Relaxed structures from a DFT study of a vacancy of S in free-standing monolayer GeS (puckered)

They can include metastable forms and reference structures, such as a clean host or a free molecule. Learned potentials proposed many of the starting structures, and made any amorphous part.

A slab (Ge50S49, charge -2), relaxed in HSE06:
99
Lattice="17.7165 0 0 0 23.2662 0 0 0 19" pbc="T T F"
Ge 3.478 23.129 8.022
Ge 7.015 23.08 8.027
Ge 17.674 0.041 8.147
Ge 3.637 4.741 8.149
Ge 7.036 18.427 8.084
Ge 3.501 18.496 8.124
Ge 10.561 18.512 8.142
Ge 17.698 18.564 8.094
Ge 10.514 23.047 8.057
Ge 17.683 4.473 8.246
Ge 7.156 4.594 8.24
Ge 3.529 13.887 8.241
Ge 14.14 18.677 8.216
S 15.872 21.553 8.154
Ge 14.034 23.128 8.171
Ge 17.702 9.238 8.323
Ge 3.573 9.305 8.287
Ge 7.191 9.293 8.31
Ge 7.092 13.911 8.26
Ge 10.661 13.944 8.287
Ge 14.176 13.934 8.284
Ge 17.693 13.905 8.255
S 8.744 21.444 8.332
S 12.244 21.409 8.261
S 5.26 21.473 8.296
S 1.706 21.571 8.319
S 1.902 3.127 8.364
Ge 10.813 4.466 8.363
Ge 10.73 9.201 8.355
Ge 14.212 9.194 8.371
S 5.248 16.845 8.427
S 8.802 16.814 8.409
S 1.734 16.892 8.424
S 8.922 2.972 8.516
S 5.338 3.054 8.456
Ge 14.439 4.214 8.531
S 12.396 16.977 8.477
S 15.9 17.003 8.469
S 8.934 7.642 8.637
S 1.805 7.693 8.579
S 5.39 7.735 8.563
S 1.749 12.291 8.564
S 5.318 12.284 8.554
S 8.893 12.33 8.583
S 12.421 12.325 8.617
S 15.932 12.307 8.601
S 12.506 2.795 8.745
S 12.471 7.58 8.698
S 15.971 7.612 8.684
S 16.249 2.715 8.927
S 3.495 0.546 10.29
S 6.999 0.557 10.301
S 7.001 19.161 10.347
S 17.696 19.335 10.323
S 10.477 0.415 10.374
S 3.494 19.238 10.39
S 10.529 19.18 10.391
S 13.993 0.114 10.492
Ge 17.271 1.023 10.521
S 7.132 5.302 10.541
S 3.625 5.371 10.482
S 3.506 14.63 10.51
S 7.057 14.632 10.53
S 10.632 14.706 10.549
S 14.17 14.722 10.54
S 17.688 14.683 10.514
S 14.169 19.438 10.463
Ge 16.007 21.156 10.45
Ge 1.813 2.301 10.632
S 10.693 5.224 10.641
S 0.116 5.292 10.56
S 0.015 9.998 10.607
S 3.564 10.009 10.582
S 7.134 10.025 10.594
S 10.67 10.004 10.621
S 14.197 9.998 10.642
Ge 5.271 20.828 10.6
Ge 8.779 20.764 10.643
Ge 1.729 20.936 10.574
Ge 12.346 21.003 10.617
Ge 5.179 2.139 10.698
Ge 8.796 2.063 10.735
S 14.271 5.198 10.737
Ge 1.75 16.291 10.729
Ge 5.277 16.252 10.742
Ge 8.82 16.302 10.73
Ge 5.375 6.937 10.836
Ge 5.336 11.622 10.849
Ge 15.94 16.347 10.759
Ge 12.392 16.358 10.771
Ge 12.413 1.765 10.932
Ge 8.925 6.846 10.906
Ge 1.834 6.916 10.864
Ge 1.78 11.61 10.861
Ge 8.904 11.63 10.873
Ge 12.434 11.614 10.905
Ge 15.964 11.608 10.894
Ge 12.492 6.789 10.978
Ge 16.044 6.813 10.968

A slab (Ge50S49, charge +2), relaxed in HSE06:
99
Lattice="17.7165 0 0 0 23.2662 0 0 0 19" pbc="T T F"
Ge 14.083 23.246 7.904
Ge 0.07 18.388 8.041
S 15.998 21.64 7.955
Ge 10.536 0.01 8.112
Ge 14.174 4.628 8.122
Ge 0.022 4.668 8.127
S 15.996 2.98 8.233
Ge 10.634 4.638 8.183
Ge 7.136 4.66 8.247
Ge 14.168 9.255 8.22
Ge 0.023 13.809 8.217
Ge 14.176 13.828 8.216
Ge 3.546 18.539 8.234
Ge 14.217 18.561 8.162
Ge 7.012 0.068 8.307
Ge 3.575 4.597 8.26
Ge 0.03 9.219 8.261
Ge 3.568 9.173 8.308
Ge 7.067 9.155 8.313
Ge 10.645 9.233 8.252
Ge 3.578 13.829 8.273
Ge 7.1 13.853 8.283
Ge 10.623 13.851 8.253
Ge 7.074 18.63 8.278
Ge 10.638 18.658 8.264
S 12.354 21.655 8.345
S 12.424 3 8.393
S 8.879 3.022 8.525
S 12.42 7.615 8.527
S 15.943 7.635 8.511
S 1.825 16.858 8.51
S 15.945 16.924 8.484
S 8.777 21.684 8.536
Ge 3.461 0.322 8.573
S 1.729 2.988 8.563
S 5.358 3.023 8.569
S 5.295 7.495 8.647
S 1.79 7.57 8.6
S 8.879 7.597 8.568
S 1.8 12.225 8.586
S 5.346 12.237 8.634
S 8.863 12.245 8.621
S 12.393 12.249 8.574
S 15.953 12.226 8.55
S 5.324 16.991 8.599
S 8.871 17.062 8.619
S 12.439 17.065 8.614
S 5.143 21.85 8.745
S 1.581 21.975 8.963
Ge 17.282 22.967 9.405
S 14.289 0.632 10.24
Ge 16.125 20.858 10.214
Ge 16.225 2.002 10.349
S 10.709 0.693 10.423
S 14.205 5.227 10.443
S 17.712 19.223 10.361
S 10.683 5.27 10.505
S 17.648 5.28 10.455
S 14.179 9.923 10.536
S 0.002 14.572 10.514
S 14.187 14.592 10.512
S 10.65 14.653 10.541
S 10.688 19.467 10.541
S 14.296 19.571 10.475
S 7.149 0.764 10.608
S 3.476 5.134 10.632
S 7.149 5.301 10.583
S 0.005 9.904 10.563
S 3.554 9.895 10.597
S 7.095 9.865 10.609
S 10.651 9.901 10.565
S 3.56 14.594 10.57
S 7.111 14.649 10.567
S 3.514 19.304 10.554
S 7.06 19.402 10.575
Ge 12.499 2.293 10.675
Ge 12.387 21.169 10.695
S 3.548 1.106 10.843
Ge 8.971 2.331 10.837
Ge 12.457 6.865 10.815
Ge 15.894 6.907 10.794
Ge 1.774 16.165 10.836
Ge 15.96 16.174 10.814
Ge 5.526 2.511 10.931
Ge 1.99 2.946 10.91
Ge 5.362 6.848 10.929
Ge 1.702 6.858 10.878
Ge 8.95 6.916 10.87
Ge 1.778 11.512 10.89
Ge 5.333 11.497 10.928
Ge 8.873 11.49 10.915
Ge 12.412 11.526 10.877
Ge 15.949 11.525 10.861
Ge 5.321 16.22 10.899
Ge 12.439 16.203 10.893
Ge 8.878 16.257 10.901
Ge 8.839 21.022 10.854
Ge 5.265 20.946 10.978
Ge 1.73 20.741 11.096

A slab (Ge50S49, charge +2), relaxed in HSE06:
99
Lattice="17.7165 0 0 0 23.2662 0 0 0 19" pbc="T T F"
Ge 14.071 23.241 7.901
Ge 0.058 18.401 7.999
S 15.991 21.641 7.957
Ge 10.518 -0.001 8.104
Ge 0.006 4.633 8.083
Ge 10.619 4.605 8.126
Ge 14.162 4.588 8.067
Ge 0.017 9.189 8.148
Ge 10.63 9.206 8.131
Ge 14.154 9.226 8.099
Ge 0.01 13.804 8.106
Ge 10.606 13.846 8.136
Ge 14.162 13.823 8.096
Ge 14.202 18.571 8.112
S 15.984 2.942 8.217
Ge 3.56 4.568 8.215
Ge 7.121 4.631 8.196
Ge 3.552 9.145 8.2
Ge 7.05 9.129 8.2
Ge 3.562 13.824 8.169
Ge 7.082 13.848 8.176
Ge 3.53 18.548 8.202
Ge 7.055 18.637 8.241
Ge 10.619 18.666 8.216
Ge 6.993 0.056 8.309
S 12.339 21.647 8.331
S 12.408 2.969 8.363
S 12.405 7.59 8.422
S 15.929 7.609 8.412
S 12.378 12.242 8.441
S 15.939 12.218 8.423
S 1.81 16.862 8.445
S 15.93 16.93 8.41
S 1.715 2.964 8.544
S 5.343 3 8.545
S 8.863 2.996 8.496
S 1.776 7.543 8.508
S 8.863 7.573 8.468
S 1.785 12.216 8.467
S 5.33 12.228 8.516
S 8.846 12.237 8.496
S 5.306 16.993 8.538
S 12.423 17.068 8.537
S 8.76 21.674 8.532
Ge 3.444 0.31 8.584
S 5.279 7.471 8.554
S 8.852 17.063 8.55
S 5.126 21.839 8.759
S 1.564 21.967 8.987
Ge 17.263 22.955 9.43
S 14.268 0.621 10.239
Ge 16.109 20.831 10.207
Ge 16.199 1.996 10.349
S 17.693 19.193 10.334
S 10.693 0.683 10.414
S 14.188 5.229 10.377
S 10.668 5.275 10.436
S 17.632 5.284 10.399
S 10.637 9.895 10.439
S 14.162 9.917 10.408
S 17.705 9.896 10.443
S 17.701 14.548 10.41
S 10.635 14.629 10.431
S 14.17 14.568 10.399
S 14.277 19.543 10.442
S 7.137 5.308 10.522
S 3.538 9.888 10.482
S 7.081 9.858 10.491
S 3.543 14.567 10.473
S 7.096 14.622 10.467
S 3.498 19.273 10.535
S 10.672 19.437 10.506
S 7.137 0.762 10.607
S 3.463 5.14 10.579
S 7.046 19.37 10.551
Ge 12.481 2.287 10.654
Ge 12.441 6.874 10.721
Ge 15.875 6.915 10.707
Ge 12.398 11.522 10.745
Ge 15.932 11.518 10.733
Ge 15.942 16.145 10.728
Ge 12.369 21.14 10.676
S 3.537 1.114 10.847
Ge 8.96 2.329 10.815
Ge 1.686 6.867 10.798
Ge 5.351 6.859 10.847
Ge 8.938 6.927 10.78
Ge 1.761 11.504 10.771
Ge 5.318 11.489 10.81
Ge 8.86 11.484 10.789
Ge 1.756 16.134 10.76
Ge 5.306 16.187 10.826
Ge 8.864 16.226 10.819
Ge 12.424 16.174 10.803
Ge 8.825 20.989 10.842
Ge 5.518 2.516 10.913
Ge 1.982 2.956 10.892
Ge 5.251 20.907 10.98
Ge 1.711 20.7 11.099

A slab (Ge50S49, charge +1, net moment 1 μB), relaxed in HSE06:
99
Lattice="17.7165 0 0 0 23.2662 0 0 0 19" pbc="T T F"
Ge 0.193 22.955 7.915
Ge 17.645 4.781 8.003
S 1.675 3.119 8.064
Ge 3.551 4.689 8.119
Ge 3.544 23.032 8.052
Ge 7.074 4.6 8.216
Ge 14.097 4.642 8.222
Ge 10.657 0.014 8.333
Ge 14.258 0.091 8.321
Ge 10.581 4.599 8.262
Ge 3.56 9.29 8.33
Ge 17.69 9.298 8.336
Ge 17.706 18.441 8.336
Ge 7.076 23.221 8.266
S 5.245 3.001 8.385
S 15.97 3.055 8.357
Ge 7.095 9.237 8.372
Ge 10.621 9.194 8.407
Ge 14.121 9.254 8.382
Ge 3.563 13.872 8.424
Ge 17.708 13.865 8.422
Ge 3.579 18.461 8.352
Ge 7.114 18.546 8.422
Ge 14.201 18.524 8.395
Ge 10.662 18.586 8.44
S 1.817 21.344 8.35
S 8.82 2.969 8.535
S 12.381 2.99 8.529
Ge 7.117 13.876 8.461
Ge 10.633 13.87 8.471
Ge 14.15 13.865 8.455
S 5.304 7.634 8.6
S 1.765 7.683 8.552
S 15.916 7.663 8.599
S 5.328 21.567 8.597
S 8.841 7.587 8.657
S 12.399 7.571 8.673
S 1.777 12.267 8.716
S 5.339 12.271 8.743
S 15.929 12.26 8.737
S 1.784 16.88 8.69
S 15.928 16.876 8.724
S 8.879 21.665 8.661
S 12.501 21.74 8.687
S 16.069 21.769 8.696
S 8.873 12.255 8.777
S 12.387 12.252 8.777
S 5.362 16.909 8.753
S 8.899 16.982 8.794
S 12.42 16.974 8.788
Ge 1.031 1.568 9.658
S 3.147 0.731 10.254
S 3.488 5.227 10.444
S 0.011 5.27 10.362
S 6.921 0.753 10.524
S 7.023 5.214 10.54
S 10.624 0.759 10.614
S 14.35 0.917 10.584
Ge 16.099 2.597 10.649
S 10.602 5.226 10.588
S 14.216 5.19 10.556
S 0.024 19.242 10.615
S 3.541 19.279 10.632
Ge 5.056 2.349 10.667
S 3.541 9.905 10.653
S 7.078 9.881 10.688
S 10.625 9.858 10.715
S 14.166 9.89 10.697
S 17.714 9.906 10.657
S 0.006 14.577 10.722
S 3.556 14.587 10.723
S 7.096 19.358 10.695
S 10.681 19.417 10.705
S 14.243 19.375 10.666
Ge 1.772 20.872 10.747
Ge 1.761 6.872 10.803
S 7.113 14.603 10.758
S 10.644 14.616 10.765
S 14.172 14.584 10.755
Ge 8.762 2.331 10.855
Ge 12.397 2.407 10.862
Ge 5.256 6.829 10.863
Ge 8.804 6.821 10.928
Ge 12.4 6.804 10.94
Ge 15.978 6.852 10.85
Ge 5.293 20.923 10.928
Ge 1.773 11.513 10.998
Ge 5.316 11.5 11.021
Ge 15.94 11.504 11.019
Ge 1.78 16.187 11.008
Ge 15.952 16.182 11.034
Ge 16.052 20.887 10.992
Ge 8.869 20.996 10.973
Ge 12.475 21.008 10.98
Ge 8.856 11.472 11.052
Ge 12.388 11.481 11.055
Ge 5.329 16.195 11.052
Ge 8.876 16.221 11.085
Ge 12.42 16.209 11.081

A slab (Ge50S49, charge +1, net moment 1 μB), relaxed in HSE06:
99
Lattice="17.7165 0 0 0 23.2662 0 0 0 19" pbc="T T F"
Ge 14.162 4.636 8.024
Ge 0.013 4.684 7.974
S 15.989 3.019 8.144
Ge 3.6 4.61 8.127
Ge 10.654 4.623 8.109
Ge 3.56 9.222 8.145
Ge 0.017 9.276 8.101
Ge 10.631 9.291 8.111
Ge 14.154 9.316 8.074
Ge 14.153 13.927 8.145
Ge 7.169 4.654 8.153
Ge 7.058 9.206 8.161
Ge -0.001 13.916 8.16
Ge 3.538 13.903 8.184
Ge 7.054 13.897 8.179
Ge 10.576 13.909 8.159
Ge 10.577 18.601 8.244
Ge 10.633 23.223 8.249
Ge 14.164 23.157 8.157
Ge 7.066 0.043 8.321
S 15.931 7.694 8.347
Ge 3.495 18.619 8.283
Ge 7.025 18.636 8.271
Ge 14.13 18.563 8.257
Ge 17.703 18.576 8.262
S 1.745 3.021 8.414
S 12.435 3.008 8.388
S 1.78 7.624 8.418
S 8.871 7.652 8.422
S 12.407 7.679 8.382
S 12.372 12.321 8.438
S 15.934 12.311 8.43
Ge 3.484 0.258 8.46
S 5.383 3.042 8.481
S 8.902 3.022 8.493
S 5.288 7.545 8.476
S 1.766 12.292 8.456
S 5.297 12.28 8.484
S 8.817 12.275 8.469
S 8.79 17.019 8.549
S 12.343 16.962 8.497
S 15.931 16.973 8.525
S 15.942 21.574 8.542
S 1.754 16.98 8.562
S 5.264 17.02 8.562
S 12.389 21.602 8.596
S 8.821 21.672 8.619
S 5.193 21.83 8.728
S 1.631 21.972 8.811
Ge 17.426 22.947 9.686
Ge 16.333 2.096 10.287
S 14.206 5.317 10.327
S 17.657 5.346 10.294
S 14.346 0.792 10.399
S 10.68 5.357 10.403
S 3.53 9.93 10.435
S 10.631 9.962 10.419
S 14.163 9.982 10.385
S 17.704 9.951 10.403
S 10.739 0.764 10.517
S 3.479 5.203 10.479
S 7.146 5.37 10.465
S 7.066 9.907 10.456
S 3.523 14.597 10.491
S 7.049 14.616 10.478
S 10.582 14.61 10.46
S 14.144 14.609 10.452
S 17.697 14.591 10.47
S 7.155 0.807 10.6
Ge 15.911 6.978 10.634
S 14.1 19.184 10.576
S 3.49 19.341 10.587
S 10.581 19.29 10.56
S 17.685 19.277 10.59
S 7.021 19.358 10.577
S 3.535 1.131 10.723
Ge 12.519 2.406 10.708
Ge 1.706 6.919 10.698
Ge 8.937 6.992 10.728
Ge 12.456 6.951 10.676
Ge 1.759 11.552 10.742
Ge 12.394 11.588 10.729
Ge 15.936 11.577 10.719
Ge 8.978 2.381 10.824
Ge 5.51 2.542 10.845
Ge 1.98 2.96 10.754
Ge 5.344 6.91 10.763
Ge 5.3 11.535 10.77
Ge 8.839 11.541 10.756
Ge 1.747 16.186 10.838
Ge 5.28 16.21 10.836
Ge 8.817 16.216 10.822
Ge 12.361 16.209 10.784
Ge 15.923 16.193 10.808
Ge 12.375 20.85 10.891
Ge 15.875 20.802 10.884
Ge 8.829 20.92 10.903
Ge 1.697 20.887 11.026
Ge 5.254 20.943 10.968

A slab (Ge50S49, charge +1, net moment 1 μB), relaxed in HSE06:
99
Lattice="17.7165 0 0 0 23.2662 0 0 0 19" pbc="T T F"
Ge 0.05 4.747 7.997
Ge 14.155 23.038 8.004
Ge 17.522 23.057 8.007
S 16.005 3.111 8.074
Ge 14.156 4.699 8.08
Ge 3.611 4.615 8.182
Ge 7.156 4.623 8.214
Ge 10.648 4.62 8.166
Ge 14.157 9.298 8.248
Ge 10.636 23.203 8.206
Ge 7.069 0.01 8.297
Ge 3.479 0.134 8.342
Ge 3.579 9.222 8.317
Ge 7.069 9.184 8.334
Ge 0.028 9.278 8.268
Ge 10.619 9.261 8.288
Ge 0.01 13.873 8.327
Ge 14.158 13.881 8.321
Ge 0.015 18.477 8.283
Ge 14.145 18.487 8.284
Ge 3.512 18.551 8.344
Ge 10.599 18.554 8.342
S 15.914 21.392 8.335
S 1.743 3.018 8.353
S 12.459 3.018 8.354
Ge 3.559 13.869 8.363
Ge 7.072 13.873 8.37
Ge 10.592 13.88 8.353
Ge 7.049 18.595 8.371
S 5.365 3.006 8.491
S 8.906 2.99 8.497
S 12.406 7.657 8.53
S 15.945 7.682 8.489
S 12.379 21.547 8.528
S 5.298 7.537 8.624
S 1.791 7.631 8.56
S 8.87 7.609 8.582
S 1.783 12.263 8.643
S 12.377 12.28 8.636
S 15.942 12.274 8.618
S 15.941 16.906 8.614
S 8.834 21.65 8.61
S 5.319 12.254 8.68
S 8.833 12.257 8.671
S 1.786 16.901 8.656
S 12.36 16.923 8.657
S 5.288 16.986 8.708
S 8.812 16.985 8.701
S 1.653 21.842 8.745
S 5.217 21.757 8.678
Ge 16.602 1.635 9.781
S 14.475 0.71 10.219
S 17.678 5.272 10.348
S 14.209 5.261 10.406
S 10.792 0.736 10.468
S 3.478 5.143 10.534
S 7.129 5.257 10.543
S 10.687 5.261 10.486
S 7.139 0.761 10.577
S 3.467 0.987 10.608
Ge 12.634 2.341 10.635
S 3.544 9.897 10.618
S 7.08 9.869 10.634
S 10.633 9.91 10.601
S 14.172 9.93 10.567
S 17.714 9.917 10.58
S 14.161 14.592 10.62
S 17.709 14.582 10.628
S 10.619 19.336 10.625
S 14.174 19.278 10.572
S 17.692 19.256 10.573
S 3.479 19.369 10.629
S 7.039 19.396 10.649
Ge 1.813 2.73 10.674
S 3.54 14.586 10.663
S 7.068 14.614 10.665
S 10.602 14.604 10.65
Ge 15.936 20.88 10.721
Ge 8.989 2.33 10.813
Ge 5.423 2.446 10.835
Ge 1.72 6.838 10.817
Ge 12.452 6.873 10.804
Ge 15.937 6.898 10.752
Ge 5.316 6.798 10.891
Ge 8.92 6.872 10.863
Ge 1.772 11.516 10.929
Ge 12.399 11.53 10.921
Ge 15.943 11.533 10.905
Ge 15.937 16.191 10.923
Ge 12.415 20.913 10.86
Ge 8.852 20.971 10.919
Ge 5.318 11.495 10.962
Ge 8.848 11.494 10.953
Ge 1.762 16.183 10.957
Ge 5.293 16.206 10.995
Ge 8.837 16.217 10.987
Ge 12.386 16.197 10.952
Ge 1.674 20.879 11.003
Ge 5.254 20.986 10.959

A slab (Ge50S49), relaxed in HSE06:
99
Lattice="17.7165 0 0 0 23.2662 0 0 0 19" pbc="T T F"
Ge 17.518 22.848 7.787
S 16.116 3.028 8.229
Ge 0.087 4.722 8.166
Ge 14.244 4.563 8.306
Ge 14.218 23.026 8.255
Ge 10.675 4.508 8.428
Ge 3.606 4.604 8.419
Ge 0.015 18.438 8.422
S 15.861 21.259 8.395
Ge 3.404 0 8.463
Ge 7.112 4.521 8.471
Ge 10.647 9.19 8.535
Ge 14.17 9.245 8.496
Ge 0.027 9.273 8.49
Ge 3.602 9.255 8.53
Ge 0.013 13.876 8.542
Ge 3.526 18.543 8.534
Ge 14.124 18.464 8.476
Ge 7.038 23.245 8.526
Ge 10.643 23.209 8.473
S 12.514 2.914 8.602
S 1.748 3.058 8.618
Ge 7.135 9.193 8.552
Ge 3.579 13.875 8.581
Ge 7.098 13.876 8.608
Ge 10.613 13.885 8.604
Ge 14.156 13.881 8.555
Ge 10.606 18.546 8.582
Ge 7.066 18.593 8.603
S 8.897 2.907 8.749
S 15.964 7.657 8.74
S 5.309 2.939 8.752
S 5.348 7.602 8.814
S 8.895 7.559 8.826
S 12.432 7.59 8.781
S 1.811 7.664 8.761
S 15.944 12.276 8.838
S 1.806 16.867 8.821
S 15.922 16.873 8.782
S 1.638 21.641 8.762
S 8.838 21.642 8.836
S 12.389 21.563 8.762
S 5.223 21.674 8.824
S 1.796 12.27 8.855
S 5.343 12.256 8.899
S 8.859 12.262 8.907
S 12.386 12.273 8.873
S 12.346 16.894 8.89
S 5.309 16.974 8.916
S 8.825 16.972 8.932
Ge 16.883 1.312 9.656
S 14.692 0.655 10.444
S 0.009 5.243 10.535
S 14.257 5.17 10.629
S 10.803 0.701 10.739
S 3.273 0.777 10.714
S 10.709 5.164 10.734
S 3.547 5.251 10.723
S 17.69 19.205 10.687
S 14.187 19.272 10.749
S 7.049 0.693 10.811
S 7.115 5.213 10.773
S 0.012 9.927 10.798
S 3.562 9.911 10.838
S 10.655 9.885 10.835
S 14.188 9.916 10.801
S -0.002 14.595 10.83
S 14.17 14.594 10.847
S 3.464 19.354 10.803
Ge 15.973 20.883 10.765
Ge 12.758 2.236 10.873
Ge 1.348 2.464 10.895
S 7.113 9.877 10.854
S 3.551 14.591 10.873
S 7.078 14.614 10.898
S 10.611 14.598 10.9
S 10.627 19.333 10.853
S 7.04 19.385 10.869
Ge 1.751 6.841 11.015
Ge 12.491 6.763 11.037
Ge 15.975 6.82 10.99
Ge 1.637 20.904 11.045
Ge 5.165 2.27 11.062
Ge 8.926 2.257 11.062
Ge 5.338 6.835 11.088
Ge 8.925 6.779 11.095
Ge 1.786 11.527 11.138
Ge 12.413 11.507 11.15
Ge 15.952 11.531 11.12
Ge 1.771 16.207 11.124
Ge 15.942 16.215 11.097
Ge 12.439 20.906 11.071
Ge 5.228 20.985 11.113
Ge 8.849 20.969 11.134
Ge 5.346 11.498 11.177
Ge 8.882 11.484 11.181
Ge 5.302 16.217 11.198
Ge 8.848 16.219 11.213
Ge 12.394 16.198 11.179

A slab (Ge50S49), relaxed in HSE06:
99
Lattice="17.7165 0 0 0 23.2662 0 0 0 19" pbc="T T F"
Ge 17.511 22.907 7.765
S 16.112 3.095 8.24
Ge 0.083 4.79 8.194
Ge 14.214 23.081 8.235
Ge 14.24 4.63 8.331
Ge 3.401 0.056 8.44
Ge 3.602 4.669 8.443
Ge 0.011 18.473 8.405
S 15.857 21.313 8.367
Ge 7.035 0.033 8.503
Ge 7.108 4.585 8.494
Ge 10.67 4.573 8.452
Ge 0.024 9.33 8.547
Ge 14.122 18.503 8.463
Ge 3.523 18.581 8.516
Ge 10.64 23.263 8.453
S 12.51 2.977 8.611
S 1.744 3.122 8.626
Ge 7.131 9.249 8.609
Ge 10.642 9.247 8.592
Ge 3.599 9.311 8.587
Ge 14.165 9.302 8.553
Ge 0.01 13.915 8.576
Ge 3.575 13.915 8.615
Ge 7.095 13.917 8.642
Ge 10.61 13.925 8.639
Ge 14.152 13.92 8.591
Ge 7.063 18.634 8.587
Ge 10.604 18.586 8.568
S 12.385 21.615 8.735
S 1.634 21.695 8.73
S 5.305 3 8.757
S 8.893 2.968 8.755
S 12.427 7.647 8.833
S 1.807 7.72 8.813
S 15.96 7.714 8.791
S 1.802 16.906 8.818
S 15.918 16.912 8.783
S 5.22 21.726 8.792
S 8.835 21.695 8.807
S 8.891 7.615 8.879
S 5.345 7.658 8.866
S 1.793 12.313 8.904
S 5.34 12.3 8.948
S 12.382 12.316 8.925
S 15.94 12.318 8.888
S 12.344 16.937 8.89
S 5.306 17.017 8.913
S 8.822 17.015 8.931
S 8.856 12.306 8.958
Ge 16.88 1.362 9.645
S 14.69 0.698 10.429
S 0.004 5.287 10.568
S 10.798 0.741 10.723
S 3.269 0.817 10.696
S 14.252 5.215 10.661
S 14.186 19.329 10.729
S 17.688 19.26 10.661
Ge 15.973 20.939 10.738
S 7.045 0.732 10.792
S 10.704 5.205 10.766
S 3.543 5.29 10.755
S 7.11 5.252 10.804
S 3.461 19.411 10.777
S 7.036 19.442 10.846
S 10.624 19.39 10.833
Ge 12.754 2.274 10.873
Ge 1.343 2.502 10.895
S 7.109 9.93 10.913
S 10.65 9.937 10.895
S 0.009 9.979 10.857
S 3.559 9.964 10.897
S 14.184 9.968 10.861
S 3.547 14.656 10.898
S 7.075 14.679 10.924
S 10.608 14.664 10.927
S 14.167 14.656 10.875
S 17.712 14.657 10.857
Ge 15.971 6.861 11.034
Ge 1.634 20.961 11.014
Ge 12.436 20.963 11.045
Ge 5.161 2.306 11.06
Ge 8.921 2.293 11.06
Ge 8.919 6.817 11.14
Ge 12.486 6.803 11.083
Ge 1.748 6.879 11.061
Ge 5.334 6.872 11.133
Ge 1.768 16.274 11.13
Ge 15.939 16.28 11.105
Ge 5.224 21.043 11.083
Ge 8.845 21.026 11.107
Ge 8.878 11.538 11.235
Ge 1.783 11.581 11.191
Ge 5.342 11.553 11.23
Ge 12.409 11.561 11.205
Ge 15.949 11.585 11.174
Ge 5.298 16.286 11.204
Ge 8.844 16.289 11.221
Ge 12.392 16.266 11.188

A slab (Ge50S49, charge -1, net moment 1 μB), relaxed in HSE06:
99
Lattice="17.7165 0 0 0 23.2662 0 0 0 19" pbc="T T F"
Ge 0.037 4.577 8.019
Ge 0.006 9.238 8.017
Ge 10.683 9.202 8.022
Ge 14.191 9.206 8.022
Ge 3.575 9.264 8.01
Ge 7.138 9.251 8.013
Ge 3.526 13.937 8.044
Ge 7.088 13.902 8.01
Ge 10.629 13.881 7.995
Ge 14.176 13.91 8.029
Ge 14.257 4.428 8.14
Ge 7.146 4.542 8.137
Ge 10.699 4.481 8.144
Ge 3.65 4.649 8.089
Ge 17.704 13.932 8.061
Ge 7.044 18.506 8.092
Ge 10.576 18.528 8.118
Ge 3.532 18.58 8.232
Ge 14.115 18.573 8.238
Ge 3.448 0.047 8.342
S 8.898 7.625 8.341
S 15.967 7.618 8.341
S 1.802 7.654 8.314
S 5.354 7.662 8.325
S 1.759 12.31 8.315
S 5.297 12.304 8.291
S 8.863 12.26 8.266
S 12.419 12.284 8.288
S 15.945 12.296 8.311
S 5.298 16.869 8.311
S 8.825 16.89 8.341
S 12.355 16.908 8.347
Ge 17.696 18.642 8.28
Ge 10.582 23.126 8.266
Ge 6.971 23.159 8.276
S 16.1 2.873 8.37
S 1.854 3.073 8.398
S 12.444 7.586 8.353
S 1.715 16.971 8.44
Ge 14.138 23.119 8.356
S 8.893 2.928 8.499
S 12.457 2.878 8.519
S 5.347 2.992 8.494
S 15.935 16.997 8.455
S 8.765 21.563 8.543
S 12.328 21.498 8.575
S 5.167 21.611 8.624
S 1.541 21.889 8.652
S 15.881 21.509 8.76
Ge 17.463 22.821 9.915
S 0.049 5.339 10.311
S 0.009 9.973 10.3
S 3.555 9.983 10.295
S 7.105 9.989 10.292
S 10.657 9.968 10.294
S 14.187 9.963 10.299
S 10.607 14.54 10.289
S 3.527 14.605 10.34
S 7.07 14.551 10.302
S 14.151 14.589 10.327
S 10.675 5.313 10.398
S 14.245 5.263 10.39
S 3.593 5.401 10.37
S 7.13 5.372 10.394
S 17.693 14.581 10.36
S 7.034 19.138 10.403
S 10.527 19.138 10.438
S 10.609 0.614 10.543
S 7.043 0.677 10.547
Ge 16.529 1.884 10.51
S 3.533 19.062 10.498
S 14.181 0.588 10.589
S 3.465 0.824 10.602
Ge 15.981 6.908 10.64
Ge 1.79 6.976 10.616
Ge 5.367 7.005 10.635
Ge 8.921 6.952 10.649
Ge 1.775 11.588 10.597
Ge 5.327 11.599 10.581
Ge 8.885 11.592 10.564
Ge 12.42 11.577 10.583
Ge 15.948 11.576 10.596
Ge 8.835 16.145 10.621
Ge 5.307 16.227 10.606
Ge 12.353 16.177 10.628
S 13.997 19.038 10.558
S 17.665 19.232 10.624
Ge 1.724 2.52 10.697
Ge 12.474 6.884 10.654
Ge 1.753 16.209 10.696
Ge 15.921 16.179 10.703
Ge 8.862 2.236 10.809
Ge 12.455 2.189 10.838
Ge 5.309 2.347 10.823
Ge 8.759 20.735 10.789
Ge 12.293 20.719 10.836
Ge 5.193 20.664 10.852
Ge 1.449 21.094 10.936
Ge 15.798 20.666 11.005
